Relaxed surfaces of Sc13S32Ti6Rb (P2/m)

Miller indices refer to the conventional cell with roughly a = 6.3 Å, b = 7.2 Å, c = 26.1 Å, beta = 99.2°. A slab's termination, or an adsorbate's site, needn't be the most stable one. Unless it was free, the lattice is the bulk crystal's, which may come from another functional.

A (001) slab (2 Rb, 64 S, 26 Sc and 12 Ti atoms), relaxed in r2SCAN+rVV10:
104
Lattice="7.1551 0 0 0 12.5016 0 0 0 41.8454" pbc="T T F"
Rb 0 2.094 8.186
S 1.799 9.258 10.543
S 5.356 9.258 10.543
S 0 0.039 10.568
S 3.578 0.002 10.59
S 1.815 3.024 10.591
S 5.34 3.024 10.591
S 3.578 6.225 10.583
S 0 6.286 10.555
Ti 1.833 7.311 11.839
Ti 5.322 7.311 11.839
Ti 1.849 1.033 11.915
Ti 5.306 1.033 11.915
Sc 0 4.183 11.945
Sc 0 10.379 11.9
Sc 3.578 4.123 12.05
Sc 3.578 10.317 11.994
S 3.578 1.93 13.335
S 0 8.222 13.331
S 3.578 8.175 13.3
S 0 1.965 13.35
S 1.769 5.283 13.418
S 5.387 5.283 13.418
S 1.768 11.52 13.395
S 5.387 11.52 13.395
Sc 0 6.241 14.947
Sc 0 12.468 14.95
S 0 4.185 16.434
S 0 10.429 16.433
S 1.816 1.051 16.475
S 5.339 1.051 16.475
S 1.818 7.308 16.48
S 5.337 7.308 16.48
S 3.578 3.976 16.557
S 3.578 10.228 16.558
Sc 0 2.052 17.938
Ti 3.578 2.053 17.928
Sc 1.841 5.18 17.929
Sc 5.314 5.18 17.929
Sc 0 8.3 17.947
Ti 3.578 8.302 17.928
Sc 1.841 11.43 17.931
Sc 5.314 11.43 17.931
S 3.578 0.136 19.297
S 3.578 6.385 19.299
S 1.818 3.069 19.393
S 5.337 3.069 19.393
S 0 6.166 19.427
S 1.819 9.321 19.396
S 5.337 9.321 19.396
S 0 12.419 19.423
Sc 0 4.111 20.923
Sc 0 10.362 20.923
S 0 2.056 22.419
S 0 8.305 22.422
S 1.819 11.403 22.449
S 5.337 11.403 22.449
S 3.578 1.837 22.547
S 1.818 5.154 22.453
S 5.337 5.154 22.453
S 3.578 8.087 22.548
Sc 1.841 3.042 23.916
Sc 5.314 3.042 23.916
Sc 0 6.17 23.908
Ti 3.578 6.169 23.918
Sc 1.841 9.294 23.915
Sc 5.314 9.294 23.915
Sc 0 12.424 23.899
Ti 3.578 12.422 23.918
S 3.578 4.246 25.288
S 3.578 10.496 25.287
S 1.818 0.915 25.366
S 5.337 0.915 25.366
S 0 4.037 25.411
S 1.816 7.171 25.371
S 5.339 7.171 25.371
S 0 10.295 25.412
Sc 0 1.982 26.898
Sc 0 8.256 26.896
S 1.769 2.94 28.427
S 5.387 2.94 28.427
S 0 0 28.515
S 3.578 0.047 28.545
S 0 6.257 28.495
S 3.578 6.292 28.51
S 1.768 9.204 28.45
S 5.387 9.204 28.45
Sc 3.578 4.099 29.796
Sc 0 4.039 29.9
Ti 1.849 7.189 29.931
Ti 5.306 7.189 29.931
Sc 0 10.344 29.945
Sc 3.578 10.407 29.851
Ti 1.833 0.911 30.006
Ti 5.322 0.911 30.006
S 0 1.937 31.29
S 3.578 1.997 31.263
S 1.815 5.199 31.255
S 5.34 5.199 31.255
S 0 8.183 31.278
S 3.578 8.221 31.255
S 1.799 11.466 31.302
S 5.356 11.466 31.302
Rb 0 6.129 33.659

A (11-2) slab (3 Rb, 96 S, 39 Sc and 18 Ti atoms), relaxed in r2SCAN+rVV10:
156
Lattice="9.501 0 0 3.9808 26.7038 0 0 0 29.6206" pbc="T T F"
S 0.626 3.369 7.928
S 3.141 12.023 7.871
S 4.562 6.156 7.953
Sc 2.49 4.953 8.174
S 8.585 9.534 8.18
Sc 10.561 11.042 8.339
S 4.32 18.58 8.416
S 11.796 24.657 8.544
S 2.442 0.42 8.908
S 7.877 20.921 8.983
Sc 4.396 25.756 9.102
S 6.548 3.651 9.163
S 1.074 6.651 9.171
Sc 8.61 4.881 9.255
S 5.468 9.691 9.325
S 9.203 12.721 9.418
Ti 5.968 19.687 9.407
Ti 7.226 10.977 9.541
Ti 5.279 5.363 9.935
S 10.063 18.349 9.864
S 8.739 24.326 10.005
Sc 1.276 2.266 10.136
Sc 3.919 11.464 10.089
Rb 7.997 15.664 10.117
Sc 12.196 19.56 10.127
S 3.289 3.868 10.213
S 8.661 0.711 10.284
S 7.29 6.799 10.32
S 5.998 12.909 10.252
S 4.688 21.339 10.313
Ti 10.695 25.569 10.324
Sc 9.27 8.398 10.38
S 1.732 10.067 10.491
Sc 6.904 22.758 10.451
S 5.531 0.725 11.079
Ti 8.98 19.871 11.133
S 5.285 24.587 11.08
Sc 7.351 26.186 11.122
S 6.745 18.521 11.189
S 10.791 21.327 11.295
S 9.418 4.059 11.434
S 4.039 6.984 11.39
Sc 1.958 5.676 11.535
S 8.031 10.317 11.637
Ti 10.001 11.984 11.554
S 2.517 13.258 11.563
S 3.294 18.729 12.352
S 11.436 24.78 12.39
S 2 1.21 12.471
S 7.5 21.648 12.475
Sc 13.417 26.472 12.496
S 5.983 4.34 12.596
Sc 7.958 5.845 12.601
Sc 6.496 12.199 12.635
S 8.619 13.604 12.633
Sc 5.344 20.199 12.593
S 9.99 7.421 12.698
S 4.457 10.65 12.687
S 9.476 18.998 13.342
S 7.848 25.28 13.516
Sc 9.949 26.641 13.514
S 8.011 1.492 13.637
Ti 11.432 20.341 13.566
Sc 4.575 6.139 13.671
S 10.676 10.99 13.685
Ti 3.062 12.393 13.668
S 3.905 21.918 13.673
S 2.441 4.796 13.819
S 6.613 7.739 13.848
S 5.156 13.878 13.926
Ti 2.675 0.241 14.684
S 4.616 1.722 14.727
Sc 8.075 20.668 14.741
S 10.188 22.152 14.657
S 4.638 25.425 14.669
Sc 6.664 3.342 14.81
Sc 5.18 9.536 14.834
Rb 3.904 16.694 14.81
S 5.988 19.255 14.754
Sc 12.129 23.851 14.787
S 8.713 4.962 14.894
Ti 1.153 6.443 14.937
Sc 9.234 12.719 14.88
S 11.322 14.132 14.866
S 3.171 7.962 14.951
S 7.122 11.235 14.963
S 12.154 19.51 15.695
S 1.387 1.888 15.802
S 10.697 25.649 15.773
Sc 8.754 0.545 15.95
S 3.904 11.469 15.948
S 6.634 22.397 15.936
S 5.318 5.191 15.984
Ti 4.746 20.995 15.952
Sc 7.361 6.746 16.106
S 9.461 8.107 16.105
Ti 5.878 13.046 16.055
S 7.833 14.389 16.279
S 12.853 22.737 16.933
S 7.32 25.966 16.923
Sc 5.371 0.839 17.02
S 7.346 2.343 17.024
Sc 2.465 13.188 17.028
S 8.69 19.783 16.988
Sc 10.814 21.188 16.986
S 1.828 5.474 17.15
Sc 3.892 6.915 17.124
S 9.809 11.739 17.145
S 5.874 8.608 17.231
S 4.515 14.658 17.269
S 9.279 23.07 17.984
Sc 1.87 1.007 18.086
S 5.292 20.13 18.057
Ti 7.308 21.404 18.066
S 3.911 2.625 18.186
S 13.27 26.404 18.231
S 6.518 12.06 18.325
S 10.564 14.867 18.432
S 7.798 5.959 18.542
Sc 9.959 7.201 18.499
S 2.523 8.8 18.54
Ti 8.329 13.516 18.488
S 6.077 23.32 19.129
Sc 10.405 10.63 19.17
Sc 8.039 24.99 19.241
S 4.668 5.972 19.337
Ti 6.614 7.819 19.297
S 3.121 12.049 19.307
S 10.019 26.588 19.301
S 0.539 2.816 19.407
S 11.311 20.478 19.369
Sc 2.552 4.418 19.485
Sc 5.114 13.828 19.493
Rb 9.313 17.723 19.503
Sc 3.89 21.923 19.531
S 8.571 9.062 19.615
Ti 8.05 1.321 19.685
S 7.247 15.038 19.757
Ti 10.083 22.41 20.079
Ti 11.342 13.7 20.213
S 8.107 20.666 20.202
S 11.842 23.696 20.296
S 2.754 0.032 20.45
Sc 4.719 1.803 20.365
S 6.781 3.032 20.458
Sc 3.413 7.632 20.519
S 9.433 12.466 20.637
S 1.386 6.263 20.713
S 5.514 8.731 21.076
S 3.488 14.807 21.205
Sc 6.749 22.345 21.282
Sc 1.338 1.731 21.447
S 8.725 23.853 21.44
S 8.767 0.528 21.668
S 3.202 3.314 21.693
S 4.668 21.364 21.75

A (12-4) slab (4 Rb, 128 S, 52 Sc and 24 Ti atoms), relaxed in r2SCAN+rVV10 with the first 78 atoms held:
208
Lattice="14.4044 0 0 -3.728 27.9439 0 0 0 27.1222" pbc="T T F"
Ti 5.299 9.543 11.626
Sc 1.789 9.416 11.69
Sc 8.944 9.511 11.682
Ti 12.557 9.579 11.717
S 5.448 26.016 11.674
S 8.869 26.131 11.702
S -1.944 26.174 11.728
S 1.696 26.15 11.75
Sc 0 0 12.12
S -0.071 11.142 12.146
S 3.608 11.133 12.079
S 10.828 11.145 12.109
Rb 5.338 13.972 12.12
S -0.152 16.799 12.13
S 3.583 16.775 12.081
S 10.747 16.802 12.093
S 7.094 11.169 12.159
S 7.069 16.811 12.16
S 1.808 1.813 12.537
S 8.98 1.794 12.489
S 12.62 1.77 12.512
Ti -1.881 18.365 12.523
Sc 8.888 18.528 12.549
S 5.228 1.928 12.565
Sc 1.733 18.433 12.558
Ti 5.377 18.401 12.613
Sc 7.137 3.535 12.9
Sc 10.767 3.54 12.945
Ti 3.564 3.553 12.941
S 3.587 20.17 12.916
S 10.808 20.182 12.947
Sc -0.013 3.569 12.985
S -0.164 20.149 13.04
S 7.006 20.135 13.066
S 1.894 5.181 13.32
S 5.305 5.284 13.36
S 8.918 5.334 13.368
S 12.535 5.302 13.406
Sc -1.889 22.007 13.361
S 7.12 23.795 13.716
Sc 7.141 7.09 13.761
S -0.053 23.813 13.762
S 10.737 23.763 13.754
S 3.357 23.916 13.803
S 5.415 8.948 14.082
S 12.65 8.963 14.056
Sc 5.264 25.528 14.137
S 1.665 8.927 14.206
S 8.848 8.915 14.175
Ti 1.688 25.544 14.181
Sc -1.886 25.562 14.222
Sc 8.888 25.557 14.177
Ti -0.126 10.696 14.509
Sc 10.768 10.569 14.573
Sc 3.518 10.664 14.565
Ti 7.132 10.732 14.599
S 0.023 27.169 14.557
S 3.444 27.284 14.585
S 7.036 27.327 14.611
S 10.675 27.304 14.633
Sc 8.979 1.153 15.003
S 1.668 12.322 15.042
S 5.403 12.298 14.992
S 8.908 12.295 15.029
S 12.587 12.286 14.962
Rb -0.087 15.125 15.003
S -1.842 17.928 14.963
S 1.643 17.964 15.043
S 5.322 17.955 14.976
S 8.827 17.952 15.013
S 3.555 2.947 15.372
S 7.195 2.923 15.394
S 10.787 2.966 15.42
S -0.197 3.081 15.448
Ti 7.099 19.518 15.406
Sc 10.712 19.586 15.441
Sc 3.462 19.681 15.432
Ti -0.048 19.554 15.496
S 7.049 22.039 7.176
S -0.337 22.174 7.323
S 5.221 7.238 7.812
S 1.958 7.133 7.944
S 10.73 21.328 7.962
S 3.456 21.601 7.971
S 9.129 6.795 8.198
Sc 5.35 23.236 8.3
S 12.507 6.672 8.441
Sc 1.6 23.219 8.414
Ti -2.162 22.79 8.515
Sc 8.872 22.959 8.459
S -2.068 16.268 8.62
S 10.83 24.649 8.631
S 3.403 25.077 8.681
Ti 3.558 8.868 8.825
Sc -0.118 8.312 8.916
Sc 7.316 8.258 8.859
S 5.226 15.992 8.9
S 7.188 24.973 8.894
S -0.069 25.145 8.878
S 10.547 1.148 9.033
S 3.748 0.825 9.095
Sc 3.67 5.968 9.119
Ti 10.723 8.14 9.082
S 1.787 15.875 9.104
S 9.112 9.961 9.179
S 1.739 10.173 9.185
S 9.032 15.761 9.227
S 12.457 9.961 9.267
S 5.431 10.158 9.275
Sc 1.671 26.801 9.346
Rb 11.118 13.202 9.394
S 7.264 0.632 9.575
S -0.052 0.592 9.661
Sc -0.143 17.344 9.695
Sc 7.173 17.305 9.716
Ti 3.495 17.153 9.787
Ti 10.632 17.292 9.828
S 1.819 19.044 10.031
S 9.014 19.023 10.021
Sc 1.792 2.112 10.067
Sc 12.503 2.243 10.077
Sc 5.483 2.254 10.149
Ti 8.912 2.167 10.176
S 5.287 19.056 10.233
S 7.316 3.947 10.279
S -0.045 4.04 10.313
S -1.914 19.069 10.337
Sc 3.524 20.879 10.336
S 3.555 3.968 10.474
S 10.749 4.089 10.479
S 5.357 22.687 10.784
Sc 12.584 5.771 10.884
S 3.638 7.781 10.932
S -1.871 22.592 10.899
S 1.717 22.656 10.856
S 8.765 22.705 10.953
Ti 7.112 24.394 11.047
Sc -0.111 24.419 11.221
Sc 10.64 24.372 11.168
S -0.1 7.74 11.292
S 10.825 7.706 11.35
S 7.03 7.766 11.274
Sc 3.577 24.429 11.265
S -1.779 21.331 15.848
S 5.352 21.357 15.83
S 8.831 21.391 15.772
Sc 1.675 4.668 15.857
Sc 5.363 4.678 15.901
Sc 9.016 4.725 15.954
Ti 12.543 4.703 16.075
S 10.891 6.392 16.169
S 7.122 6.505 16.224
S 1.613 21.316 16.191
Sc 7.072 23.326 16.238
S -0.106 6.41 16.338
S 3.535 6.441 16.266
S 8.907 25.008 16.644
S 1.696 25.129 16.648
Sc 1.728 8.218 16.786
S 7.165 10.028 16.786
S 5.296 25.057 16.809
S -2.065 25.15 16.843
S -0.035 10.041 16.889
Ti 10.744 26.93 16.946
Sc -0.232 26.843 16.974
Sc 7.153 26.854 17.045
S 3.432 10.053 17.092
S 10.642 10.074 17.101
Sc 3.46 26.985 17.055
Ti 9.024 11.805 17.295
Ti 1.756 11.944 17.335
Sc 5.394 11.753 17.427
Sc 12.483 11.792 17.406
S 1.715 0.521 17.547
S 9.031 0.561 17.462
Rb 8.537 15.895 17.728
Sc 3.58 2.297 17.776
S -0.179 18.939 17.847
S 10.623 13.336 17.895
S 3.513 18.924 17.937
S 7.198 19.136 17.855
S 10.544 19.136 17.943
S 5.232 0.328 18.027
S 3.464 13.222 18.018
Ti 8.933 20.957 18.04
Sc 1.582 23.129 18.003
S 12.837 0.005 18.09
S 5.32 3.952 18.244
S 12.467 4.124 18.229
S 0.025 13.106 18.222
Sc 5.369 20.785 18.206
Ti 1.693 20.229 18.297
Sc -2.065 20.839 18.263
S 1.848 4.02 18.441
S 8.826 4.448 18.491
S 7.319 12.829 18.502
Ti 7.413 6.307 18.607
Sc 3.651 5.878 18.708
Sc 10.783 6.138 18.663
S 7.149 22.425 18.681
Sc -0.099 5.861 18.822
S 10.527 22.302 18.924
S 1.795 7.496 19.151
S 8.926 7.769 19.16
S 3.293 21.964 19.179
S 0.03 21.859 19.31
S 5.589 6.923 19.799
S 12.607 7.058 19.946

A (010) slab (2 Rb, 64 S, 26 Sc and 12 Ti atoms), relaxed in r2SCAN+rVV10 with the first 36 atoms held:
104
Lattice="6.2508 0 0 -2.1397 25.9454 0 0 0 30.2102" pbc="T T F"
S 1.042 1.528 13.346
S 3.057 4.445 13.345
S 5.087 7.514 13.297
S 1.096 10.352 13.335
S 3.015 15.594 13.335
S -0.975 18.432 13.297
S 1.054 21.5 13.345
S 3.069 24.417 13.346
Sc 5.182 2.993 13.369
Ti 3.066 9.043 13.372
Ti 1.045 16.902 13.372
Sc -1.071 22.953 13.369
S 3.977 1.624 15.105
Ti 2.058 2.994 15.105
S 0.135 4.365 15.105
S 2.181 7.602 15.105
Sc 0.014 8.902 15.105
S 4.122 10.335 15.105
S -0.011 15.61 15.105
Sc 4.098 17.043 15.105
S 1.93 18.343 15.105
S 3.977 21.581 15.105
Ti 2.053 22.952 15.105
S 0.135 24.321 15.105
Sc 5.182 2.993 16.841
Ti 3.066 9.043 16.838
Ti 1.045 16.902 16.838
Sc -1.071 22.953 16.841
S 1.042 1.528 16.864
S 3.057 4.445 16.865
S 5.087 7.514 16.913
S 1.096 10.352 16.876
S 3.015 15.594 16.876
S -0.975 18.432 16.913
S 1.054 21.5 16.865
S 3.069 24.417 16.864
S 3.798 1.998 7.441
S 0.294 4 7.445
Ti 2.045 2.998 8.299
Sc 5.173 2.993 9.334
S 1.301 9.984 9.433
S 2.827 15.937 9.436
S 4.893 7.587 9.648
S -0.761 18.322 9.641
S 1.021 1.497 9.731
S 3.072 4.495 9.739
S 0.893 21.532 9.696
S 3.188 24.41 9.698
Sc -1.077 22.985 9.883
Ti 3.097 8.915 10.177
Ti 1.029 16.999 10.179
Rb 2.068 12.966 11.32
S 4.216 1.563 11.398
S -0.085 4.441 11.391
Sc -0.001 8.98 11.423
Sc 4.136 16.956 11.436
Sc 2.032 22.973 11.433
Sc 4.224 5.945 11.539
S 4.138 10.413 11.547
Sc -0.027 20.01 11.493
S 4.133 21.447 11.475
S -0.063 24.469 11.508
Sc 4.016 25.931 11.529
Sc 2.067 2.968 11.584
S 2.084 7.479 11.638
S -0.016 15.512 11.555
S 2.045 18.454 11.627
S 2.107 7.577 18.608
Sc -0.064 9.031 18.648
S 4.057 10.349 18.572
S 0.033 15.606 18.57
S 1.979 18.38 18.591
Sc 2.082 22.943 18.637
Sc 0.101 0.016 18.715
S 4.173 1.487 18.69
S -0.048 4.5 18.687
Sc 4.037 6.016 18.711
Rb 2.055 12.987 18.696
Sc 4.149 16.924 18.658
Sc -0.009 19.923 18.657
Sc 2.062 3.001 18.79
S 4.237 21.513 18.774
S -0.089 24.391 18.785
Sc 5.182 3.003 20.303
S 1.1 10.412 20.447
S -0.97 18.453 20.442
S 0.912 1.55 20.514
S 3.198 4.428 20.507
S 5.061 7.529 20.453
S 2.997 15.57 20.471
S 1.059 21.44 20.461
S 3.1 24.44 20.477
Ti 3.061 9.027 20.759
Ti 1.029 16.949 20.758
Sc -1.047 22.931 20.844
Ti 2.079 22.927 21.911
Sc -0.024 8.994 22.034
Sc 4.111 17.019 22.049
S 1.988 7.672 22.243
S 4.198 10.325 22.219
S -0.121 15.666 22.222
S 2.085 18.318 22.23
S 3.841 21.921 22.743
S 0.322 23.931 22.753

A (100) slab (4 Rb, 128 S, 52 Sc and 24 Ti atoms), relaxed in r2SCAN+rVV10:
208
Lattice="14.3102 0 0 0 26.2691 0 0 0 28.2476" pbc="T T F"
S 3.66 3.723 8.002
S 10.65 3.723 8.002
Rb 0 12.833 8.003
S 5.358 10.042 8.19
S 8.952 10.042 8.19
S 1.783 10.216 8.334
S 12.528 10.216 8.334
S 1.739 24.154 8.515
S 12.572 24.154 8.515
S 5.152 24.304 8.496
S 9.158 24.304 8.496
S 3.577 18.13 8.607
S 10.733 18.13 8.607
S 0 4.648 8.817
S 7.155 4.557 8.851
S 0 18.398 8.901
S 7.155 18.43 8.859
Sc 3.594 9.085 9.408
Sc 7.155 9.067 9.403
Sc 10.717 9.085 9.408
Sc 0 22.52 9.36
Sc 5.367 2.922 9.499
Sc 8.943 2.922 9.499
Sc 1.921 3.157 9.477
Sc 12.389 3.157 9.477
Sc 0 9.088 9.473
Ti 3.654 23.143 9.646
Ti 10.656 23.143 9.646
Sc 7.155 23.317 9.575
Sc 0 25.467 9.633
Ti 1.885 17.08 9.793
Ti 5.321 17.087 9.796
Ti 8.989 17.087 9.796
Ti 12.425 17.08 9.793
S 7.155 1.254 10.138
S 0 1.534 10.068
S 0 15.475 10.132
S 7.155 15.505 10.174
S 1.902 21.225 10.242
S 12.408 21.225 10.242
S 5.389 21.485 10.213
S 8.921 21.485 10.213
S 3.587 15.451 10.317
S 10.724 15.451 10.317
S 5.358 7.32 10.395
S 8.953 7.32 10.395
S 1.8 7.354 10.378
S 12.51 7.354 10.378
S 3.527 1.339 10.486
S 10.783 1.339 10.486
Sc 7.155 5.697 11.015
Sc 0 5.76 11.015
Sc 7.155 19.815 10.969
Sc 0 19.672 11.103
S 0 24.026 11.653
S 3.564 24.111 11.661
S 10.746 24.111 11.661
S 0 9.984 11.822
S 3.588 10.002 11.798
S 7.155 9.96 11.784
S 10.723 10.002 11.798
S 5.363 18.093 11.847
S 8.947 18.093 11.847
S 5.33 3.931 11.863
S 8.98 3.931 11.863
S 1.851 4.019 11.879
S 12.459 4.019 11.879
S 1.806 18.035 11.88
S 12.504 18.035 11.88
S 7.155 24.217 11.888
Sc 7.155 2.206 12.447
Ti 3.586 2.427 12.471
Ti 10.724 2.427 12.471
Ti 1.854 8.511 12.518
Ti 5.328 8.496 12.488
Ti 8.982 8.496 12.488
Ti 12.456 8.511 12.518
Sc 0 2.402 12.587
Sc 1.87 22.387 12.6
Sc 12.441 22.387 12.6
Sc 5.325 22.511 12.626
Sc 8.985 22.511 12.626
Sc 0 16.231 12.674
Sc 3.579 16.298 12.749
Sc 7.155 16.297 12.662
Sc 10.731 16.298 12.749
S 1.765 0.73 13.31
S 12.545 0.73 13.31
S 0 6.929 13.293
S 7.155 6.926 13.306
S 3.571 6.963 13.25
S 10.74 6.963 13.25
S 0 20.845 13.329
S 7.155 20.861 13.285
S 5.345 0.712 13.423
S 8.966 0.712 13.423
S 1.798 14.772 13.505
S 5.373 14.792 13.496
S 8.937 14.792 13.496
S 12.512 14.772 13.505
S 3.623 20.946 13.5
S 10.687 20.946 13.5
Rb 7.155 12.161 14.068
Sc 0 25.297 14.093
Rb 0 12.152 14.18
Sc 7.155 25.285 14.154
S 3.532 3.367 14.748
S 10.778 3.367 14.748
S 5.357 9.541 14.743
S 8.953 9.541 14.743
S 1.782 9.521 14.752
S 12.528 9.521 14.752
S 1.811 23.601 14.825
S 12.5 23.601 14.825
S 7.155 3.468 14.919
S 0 17.386 14.942
S 5.39 23.583 14.937
S 8.92 23.583 14.937
S 0 3.452 14.963
S 3.585 17.349 14.997
S 10.726 17.349 14.997
S 7.155 17.383 14.954
Sc 3.576 8.015 15.498
Sc 10.734 8.015 15.498
Sc 1.83 1.801 15.622
Sc 12.48 1.801 15.622
Sc 5.286 1.925 15.647
Sc 9.025 1.925 15.647
Sc 0 8.015 15.586
Sc 7.155 8.082 15.573
Ti 5.301 15.802 15.73
Ti 9.009 15.802 15.73
Sc 7.155 21.91 15.66
Ti 1.827 15.817 15.759
Ti 12.483 15.817 15.759
Ti 3.569 21.886 15.776
Ti 10.741 21.886 15.776
Sc 0 22.107 15.801
S 0 0.095 16.36
S 1.792 6.22 16.401
S 12.518 6.22 16.401
S 5.349 6.278 16.367
S 8.962 6.278 16.367
S 3.567 14.31 16.45
S 7.155 14.328 16.426
S 10.743 14.31 16.45
S 5.304 20.294 16.369
S 9.006 20.294 16.369
S 1.825 20.381 16.385
S 12.485 20.381 16.385
S 0 14.352 16.464
S 3.591 0.202 16.587
S 10.719 0.202 16.587
S 7.155 0.286 16.595
Sc 7.155 4.641 17.145
Sc 0 18.615 17.233
Sc 7.155 18.553 17.232
Sc 0 4.497 17.279
S 3.628 22.973 17.762
S 10.682 22.973 17.762
S 3.568 8.862 17.931
S 10.742 8.862 17.931
S 1.798 16.992 17.852
S 5.355 16.958 17.869
S 8.955 16.958 17.869
S 12.513 16.992 17.852
S 1.766 2.828 18.035
S 12.544 2.828 18.035
S 5.253 3.087 18.005
S 9.058 3.087 18.005
S 0 8.808 18.074
S 7.155 8.838 18.115
S 0 23.058 18.109
S 7.155 22.779 18.18
Ti 1.834 7.226 18.452
Ti 5.27 7.233 18.454
Ti 9.041 7.233 18.454
Ti 12.476 7.226 18.452
Ti 3.501 1.17 18.602
Ti 10.809 1.17 18.602
Sc 7.155 25.114 18.615
Sc 0 0.996 18.672
Sc 1.788 21.39 18.749
Sc 12.522 21.39 18.749
Sc 0 15.245 18.845
Sc 3.561 15.227 18.839
Sc 7.155 15.225 18.775
Sc 10.749 15.227 18.839
Sc 5.234 21.155 18.771
Sc 9.076 21.155 18.771
Sc 7.155 1.793 18.887
S 7.155 5.915 19.347
S 0 5.883 19.389
S 7.155 19.665 19.431
S 0 19.756 19.397
S 3.578 6.182 19.64
S 10.732 6.182 19.64
S 5.417 0.158 19.732
S 8.894 0.158 19.732
S 2.003 0.009 19.752
S 12.308 0.009 19.752
S 5.373 14.096 19.914
S 8.938 14.096 19.914
S 1.797 14.271 20.057
S 12.513 14.271 20.057
Rb 7.155 11.479 20.244
S 3.495 20.589 20.246
S 10.815 20.589 20.246

A (11-1) slab (3 Rb, 96 S, 39 Sc and 18 Ti atoms), relaxed in r2SCAN+rVV10 with the first 81 atoms held:
156
Lattice="9.501 0 0 -1.4077 25.9954 0 0 0 31.9147" pbc="T T F"
S 3.959 10.729 12.25
Sc 3.995 6.352 12.481
S 8.076 16.018 12.648
S 0.601 21.919 12.639
S 4.036 1.883 12.711
S 5.955 7.917 12.83
Ti 0.574 17.329 12.913
Sc 8.092 9.322 13.046
Sc 2.625 23.409 12.992
Sc 6.072 3.404 13.086
S 8.171 4.788 13.236
S 0.636 10.79 13.305
S 2.57 18.823 13.34
S 4.665 24.885 13.331
Rb 2.628 13.435 13.608
S 0.592 1.986 13.885
S 2.686 8.048 13.876
S 4.621 16.08 13.911
S 6.587 22.083 13.98
Sc -0.816 23.467 14.131
Sc 2.632 3.462 14.224
Sc 6.666 17.549 14.17
Ti 4.683 9.542 14.303
S -0.699 18.953 14.386
S 1.221 24.988 14.505
S 4.656 4.952 14.577
S 6.682 10.852 14.568
Sc 1.262 20.519 14.735
S 1.298 16.142 14.966
S 3.338 22.067 15.026
S 6.586 2.165 15.217
S 8.678 8.065 15.205
Ti 3.353 17.48 15.336
Ti 5.321 23.541 15.341
Sc 8.687 3.545 15.366
Sc 1.249 9.561 15.431
S 7.314 25.028 15.641
S 1.23 5.067 15.732
S 3.358 10.938 15.678
S 5.24 18.947 15.719
Sc 1.276 0.584 15.957
S 5.405 8.215 16.196
S 7.287 16.225 16.236
S -0.086 22.096 16.183
S 3.331 2.134 16.273
Sc -0.105 17.601 16.484
Sc 1.958 23.617 16.549
Ti 5.324 3.621 16.574
Ti 7.292 9.683 16.579
S 1.967 19.098 16.71
S 4.059 24.997 16.698
S 7.307 5.095 16.889
S -0.154 11.021 16.949
Sc -0.118 6.644 17.179
S 3.963 16.31 17.347
S 5.989 22.211 17.337
S -0.077 2.174 17.41
S 1.843 8.209 17.529
Ti 5.962 17.621 17.611
Sc 3.979 9.614 17.745
Sc 8.014 23.7 17.691
Sc 1.96 3.696 17.784
S 4.059 5.08 17.935
S 6.025 11.082 18.003
S 7.959 19.115 18.039
S 0.552 25.177 18.029
Rb 8.017 13.727 18.307
S 5.981 2.278 18.584
S 8.075 8.34 18.574
S 0.508 16.372 18.61
S 2.474 22.375 18.678
Sc 4.573 23.759 18.829
Sc 8.02 3.754 18.922
Sc 2.554 17.841 18.869
Ti 0.57 9.834 19.002
S 4.69 19.245 19.084
S 6.609 25.28 19.203
S 0.543 5.243 19.276
S 2.569 11.144 19.266
Sc 6.65 20.81 19.434
S 6.686 16.434 19.664
S 2.93 16.359 7.619
S 6.545 18.569 8.548
Ti 4.624 17.277 8.735
S 0.961 22.453 8.811
S -0.802 15.888 9.052
S 4.782 1.805 9.17
Sc 1.327 17.08 9.443
Sc 3.083 23.392 9.573
Sc 6.668 3.313 9.694
S 8.709 4.567 9.743
S 5.15 24.692 9.677
S 3.342 18.795 9.875
Sc 5.571 20.211 10.241
S 7.432 21.793 10.248
S 5.391 15.855 10.32
S 1.19 1.899 10.445
S 3.293 7.871 10.467
Ti 7.586 17.191 10.516
Sc 3.248 3.094 10.716
Ti -0.133 23.047 10.73
S 7.407 10.343 10.816
Sc 5.306 9.279 10.918
S -0.079 18.622 10.91
S 5.237 4.819 10.955
S 1.835 24.803 11.043
Rb 8.634 13.189 11.097
Sc 5.413 0.352 11.167
S 3.962 21.837 11.3
S 7.437 1.879 11.514
S 1.914 15.876 11.51
Ti -0.057 3.442 11.576
S 0.129 7.877 11.648
Sc 6.043 23.383 11.751
Sc 3.988 17.33 11.928
S -1.328 24.681 11.854
Ti 1.897 9.098 12.001
S 1.967 4.807 12.132
S 6.13 18.782 12.064
S 4.526 8.356 19.817
S -0.818 22.365 19.775
Ti -0.739 18.039 19.91
S 2.471 2.476 20.047
Sc 6.649 9.827 20.005
Sc 4.602 3.773 20.173
S 1.012 19.287 20.269
Ti 1.202 23.72 20.349
S 8.719 11.251 20.382
S 3.209 25.283 20.4
S 6.681 5.313 20.608
Sc 6.642 0.815 20.753
S 8.804 2.353 20.864
S 1.22 8.537 20.974
S 3.233 16.77 21
Sc 5.308 17.856 21.003
S 5.406 22.355 20.954
Ti 1.287 4.115 21.187
Sc 7.399 24.068 21.2
Ti 3.053 10.012 21.389
S 7.338 19.298 21.419
S -0.044 25.266 21.472
S 5.264 11.287 21.602
S 3.212 5.358 21.662
Sc 5.072 6.97 21.666
S 7.294 8.343 22.032
S 5.493 2.465 22.239
S 1.938 22.596 22.174
Sc 3.979 23.851 22.225
Sc 7.561 3.769 22.338
Sc -0.177 10.073 22.459
S 5.867 25.359 22.745
S 1.938 11.254 22.848
S 0.189 4.69 23.104
Ti 6.017 9.865 23.189
S 4.094 8.573 23.361
S 7.721 10.755 24.303
